Relaxed crystal structures

ZrNbSb (I4/mmm), relaxed in PBEsol:
{"group": "I4/mmm", "cell": {"a": 4.071, "c": 14.899}, "sites": [["Zr", "4e", 0, 0, 0.1668], ["Nb", "4c", 0, 0.5, 0], ["Sb", "4e", 0, 0, 0.3618]]}

Nb6AuIn (P4/mmm), relaxed in r2SCAN:
{"group": "P4/mmm", "cell": {"a": 3.404, "c": 12.641}, "sites": [["Au", "1a", 0, 0, 0], ["Nb", "2h", 0.5, 0.5, 0.1284], ["Nb", "2g", 0, 0, 0.2454], ["Nb", "2h", 0.5, 0.5, 0.3619], ["In", "1b", 0, 0, 0.5]]}
